Relaxed structures: Fm-3m Au(111) on P4/nmm InBi(001)

10 cells of Au(111) on 3 of InBi(001), with [1-21] along [100]; the film is strained by +0.4% and −3.3% in the plane and +2.0% along its normal. The learned potential PET-MAD placed the film on the substrate, for up to three pairs of terminations. DFT then relaxed up to 6 Å on each side of the interface, with the rest of the substrate held and the rest of the film rigid, and the same atoms of each slab alone.

The interface (Au50Bi18In18), relaxed in r2SCAN+rVV10:
86
Lattice="4.8673 0 0 0 14.602 0 0 0 40.32" pbc="T T F"
Bi 0.013 2.441 7.125
Bi 0.013 7.308 7.125
Bi 0.013 12.176 7.125
In 0.002 0.005 8.914
In 2.447 2.437 8.912
In 0.002 4.872 8.914
In 2.447 7.305 8.912
In 0.002 9.74 8.914
In 2.447 12.172 8.912
Bi 2.433 0.004 10.797
Bi 2.433 4.871 10.797
Bi 2.433 9.739 10.797
Bi 0 2.434 12.121
Bi 0 7.301 12.121
Bi 0 12.168 12.121
In 0 0 14.018
In 2.434 2.434 14.018
In 0 4.867 14.018
In 2.434 7.301 14.018
In 0 9.735 14.018
In 2.434 12.168 14.018
Bi 2.434 0 15.915
Bi 2.434 4.867 15.915
Bi 2.434 9.735 15.915
Bi 0.025 2.433 17.227
Bi 0.003 7.299 17.206
Bi 4.851 12.165 17.224
In 4.829 0 19.089
In 4.67 4.871 19.092
In 2.433 7.313 19.112
In 0.164 9.731 19.095
In 2.43 12.154 19.145
In 2.431 2.463 19.156
Bi 2.389 0.004 20.965
Bi 2.188 4.918 20.993
Bi 2.639 9.712 20.994
Au 1.161 6.635 23.412
Au 3.585 8.034 23.427
Au 1.168 12.44 23.441
Au 1.128 0.786 23.479
Au 3.574 2.229 23.451
Au 1.144 3.638 23.453
Au 3.634 5.147 23.487
Au 1.115 9.526 23.466
Au 3.598 11.033 23.469
Au 3.617 13.887 23.495
Au 2.821 0.767 25.916
Au 0.388 2.227 25.886
Au 2.82 3.686 25.908
Au 0.386 5.149 25.887
Au 2.817 6.61 25.895
Au 0.386 8.061 25.871
Au 2.821 9.516 25.906
Au 0.385 10.975 25.888
Au 2.816 12.438 25.908
Au 0.384 13.903 25.897
Au 4.461 0.759 28.297
Au 2.028 2.22 28.297
Au 4.461 3.68 28.297
Au 2.028 5.14 28.297
Au 4.461 6.6 28.297
Au 2.028 8.06 28.297
Au 4.461 9.521 28.297
Au 2.028 10.981 28.297
Au 4.461 12.441 28.297
Au 2.028 13.901 28.297
Au 1.221 0.754 30.72
Au 3.654 2.214 30.72
Au 1.221 3.674 30.72
Au 3.654 5.135 30.72
Au 1.221 6.595 30.72
Au 3.654 8.055 30.72
Au 1.221 9.515 30.72
Au 3.654 10.975 30.72
Au 1.221 12.436 30.72
Au 3.654 13.896 30.72
Au 2.851 0.755 33.206
Au 0.417 2.215 33.206
Au 2.851 3.675 33.206
Au 0.417 5.136 33.206
Au 2.851 6.596 33.206
Au 0.417 8.056 33.206
Au 2.851 9.516 33.206
Au 0.417 10.976 33.206
Au 2.851 12.437 33.206
Au 0.417 13.897 33.206

The strained slab of Fm-3m Au(111) alone (Au50), relaxed in r2SCAN+rVV10:
50
Lattice="4.8673 0 0 0 14.602 0 0 0 23.04" pbc="T T F"
Au 1.137 0.768 6.667
Au 3.571 2.228 6.667
Au 1.137 3.688 6.667
Au 3.571 5.149 6.667
Au 1.137 6.609 6.665
Au 3.571 8.069 6.665
Au 1.137 9.529 6.665
Au 3.571 10.989 6.665
Au 1.138 12.449 6.665
Au 3.571 13.909 6.667
Au 2.783 0.761 9.123
Au 0.349 2.221 9.123
Au 2.783 3.682 9.123
Au 0.349 5.143 9.122
Au 2.783 6.603 9.122
Au 0.349 8.062 9.122
Au 2.783 9.522 9.121
Au 0.349 10.982 9.122
Au 2.783 12.442 9.122
Au 0.349 13.902 9.122
Au 4.426 0.757 11.524
Au 1.992 2.217 11.524
Au 4.426 3.677 11.524
Au 1.992 5.138 11.524
Au 4.426 6.598 11.524
Au 1.992 8.058 11.524
Au 4.426 9.518 11.524
Au 1.992 10.978 11.524
Au 4.426 12.438 11.524
Au 1.992 13.899 11.524
Au 1.185 0.751 13.947
Au 3.619 2.212 13.947
Au 1.185 3.672 13.947
Au 3.619 5.132 13.947
Au 1.185 6.592 13.947
Au 3.619 8.052 13.947
Au 1.185 9.513 13.947
Au 3.619 10.973 13.947
Au 1.185 12.433 13.947
Au 3.619 13.893 13.947
Au 2.815 0.752 16.433
Au 0.381 2.213 16.433
Au 2.815 3.673 16.433
Au 0.381 5.133 16.433
Au 2.815 6.593 16.433
Au 0.381 8.053 16.433
Au 2.815 9.514 16.433
Au 0.381 10.974 16.433
Au 2.815 12.434 16.433
Au 0.381 13.894 16.433
